Relaxed structures: C2/m Lu2Si2O7(110) on C2/m Sc2Si2O7(110)

1 cell of Lu2Si2O7(110) on 1 of Sc2Si2O7(110), with [001] along [001]; the film is strained by −0.4% and −2.9% in the plane and +1.5% along its normal. The learned potential PET-MAD placed the film on the substrate, for up to three pairs of terminations. DFT then relaxed up to 6 Å on each side of the interface, with the rest of the substrate held and the rest of the film rigid, and the same atoms of each slab alone.

The interface (8 Lu, 56 O, 8 Sc and 16 Si atoms), relaxed in r2SCAN+rVV10:
88
Lattice="4.681 0 0 -0.7165 5.3045 0 0 0 56" pbc="T T F"
O 4.284 2.594 7.614
O 2.627 0.288 7.849
Sc 1.027 3.838 8.286
Si 3.384 1.568 8.495
O 2.278 2.558 9.262
O 4.35 1.012 9.696
O 0.387 4.141 10.15
Si 0.214 0.021 10.841
Sc 1.796 2.886 11.28
O 2.916 4.656 11.622
O 1.131 0.978 11.791
O 3.193 2.13 12.772
O 0.66 3.803 12.773
Sc 2.531 0.199 13.204
Si 4.122 3.158 13.637
O 3.193 4.277 14.377
O 0.191 2.305 14.778
O 1.869 0.332 15.178
Si 0.941 1.452 15.918
Sc 2.531 4.41 16.352
O 4.403 0.806 16.782
O 1.869 2.479 16.783
O 3.91 3.63 17.86
O 1.376 5.303 17.861
Sc 3.248 1.7 18.292
Si 0.158 4.657 18.725
O -0.055 0.473 19.465
O 0.907 3.804 19.866
O 2.586 1.832 20.266
Si 1.657 2.951 21.006
Sc 3.965 0.605 21.44
O 0.438 2.306 21.872
O 2.586 3.979 21.872
O 2.814 1.503 22.945
O -0.057 5.131 22.931
Sc 3.968 3.2 23.375
Si 1.591 0.849 23.797
O 0.669 1.965 24.55
O 1.623 5.273 24.917
O 3.325 3.331 25.358
Si 2.377 4.451 26.075
Sc 0.018 2.111 26.52
O 4.008 0.184 26.939
O 1.173 3.802 26.948
O 1.388 1.365 28.053
O 3.553 2.94 28.072
Lu -0.003 4.711 28.535
Si 2.335 2.333 28.946
O 1.436 3.466 29.692
O 3.047 1.448 30.113
O 3.974 4.785 30.595
Si 3.768 0.616 31.31
Lu 0.728 3.553 31.742
O 2.569 0.015 32.208
O 0.021 1.598 32.201
O 2.098 2.815 33.373
O -0.447 4.399 33.37
Lu 1.397 0.858 33.839
Si 3.032 3.795 34.264
O 2.116 4.928 34.993
O 3.752 2.947 35.447
O 0.707 0.966 35.901
Si -0.209 2.099 36.63
Lu 1.426 5.036 37.056
O 3.27 1.496 37.524
O 0.725 3.08 37.522
O 0.967 0.58 38.69
O 2.795 4.3 38.692
Lu 2.094 2.343 39.158
Si 3.73 5.28 39.584
O 3.53 1.109 40.313
O -0.231 4.432 40.767
O 1.405 2.451 41.221
Si 0.488 3.584 41.95
Lu 2.84 1.217 42.375
O 3.967 2.981 42.844
O 1.423 4.565 42.841
O 4.259 0.494 43.95
O 1.732 2.005 44.138
Lu 2.816 3.86 44.498
Si 0.483 1.387 44.953
O 4.302 2.593 45.635
O 0.972 0.396 46.142
O 2.332 4.214 46.584
Si 1.23 5.17 47.377
Lu 3.614 2.897 47.603
O 2.668 1.117 48.065
O 0.417 4.156 48.322

The slab of C2/m Sc2Si2O7(110) alone (28 O, 8 Sc and 8 Si atoms), relaxed in r2SCAN+rVV10:
44
Lattice="4.681 0 0 -0.7165 5.3045 0 0 0 33.6" pbc="T T F"
O 4.284 2.594 7.092
O 2.627 0.288 7.327
Sc 1.027 3.838 7.763
Si 3.384 1.568 7.973
O 2.278 2.558 8.74
O 4.35 1.012 9.174
O 0.387 4.141 9.628
Si 0.214 0.021 10.319
Sc 1.796 2.886 10.758
O 2.916 4.656 11.1
O 1.131 0.978 11.269
O 3.193 2.13 12.25
O 0.66 3.803 12.251
Sc 2.531 0.199 12.681
Si 4.122 3.158 13.115
O 3.193 4.277 13.855
O 0.191 2.305 14.255
O 1.869 0.332 14.655
Si 0.941 1.452 15.396
Sc 2.531 4.41 15.829
O 4.403 0.806 16.26
O 1.869 2.479 16.261
O 3.91 3.63 17.338
O 1.376 5.303 17.339
Sc 3.248 1.7 17.77
Si 0.158 4.657 18.203
O -0.055 0.473 18.943
O 0.907 3.804 19.343
O 2.586 1.832 19.744
Si 1.657 2.951 20.484
Sc 3.965 0.605 20.918
O 0.438 2.307 21.341
O 2.591 3.961 21.36
O -0.033 5.132 22.325
O 2.865 1.45 22.501
Sc 3.99 3.221 22.84
Si 1.604 0.778 23.281
O 0.712 1.96 23.977
O 1.427 5.075 24.416
O 3.511 3.543 24.855
Si 2.397 4.53 25.617
Sc 0.074 2.265 25.843
O 3.865 0.507 26.26
O 1.502 3.504 26.5

The strained slab of C2/m Lu2Si2O7(110) alone (8 Lu, 28 O and 8 Si atoms), relaxed in r2SCAN+rVV10:
44
Lattice="4.681 0 0 -0.7165 5.3045 0 0 0 33.6" pbc="T T F"
O 3.1 3.23 6.645
O 1.58 0.962 6.913
Lu -0.092 4.487 7.338
Si 2.286 2.224 7.599
O 1.171 3.179 8.371
O 3.263 1.708 8.83
O 3.919 4.804 9.296
Si 3.762 0.691 9.996
Lu 0.698 3.529 10.45
O 2.509 0.059 10.801
O -0.004 1.588 10.991
O 2.097 2.816 12.065
O -0.448 4.401 12.062
Lu 1.396 0.86 12.531
Si 3.032 3.797 12.956
O 2.115 4.93 13.685
O 3.752 2.949 14.139
O 0.707 0.968 14.594
Si -0.21 2.101 15.322
Lu 1.425 5.038 15.748
O 3.269 1.498 16.216
O 0.724 3.082 16.214
O 0.966 0.581 17.382
O 2.794 4.302 17.385
Lu 2.094 2.345 17.851
Si 3.729 5.282 18.276
O 3.529 1.111 19.005
O -0.232 4.434 19.459
O 1.404 2.453 19.913
Si 0.487 3.586 20.642
Lu 2.839 1.219 21.068
O 3.967 2.983 21.536
O 1.422 4.567 21.534
O 4.258 0.496 22.642
O 1.731 2.007 22.83
Lu 2.815 3.861 23.19
Si 0.483 1.389 23.645
O 4.301 2.595 24.327
O 0.972 0.398 24.834
O 2.331 4.215 25.276
Si 1.229 5.172 26.069
Lu 3.614 2.899 26.296
O 2.667 1.119 26.757
O 0.416 4.158 27.014
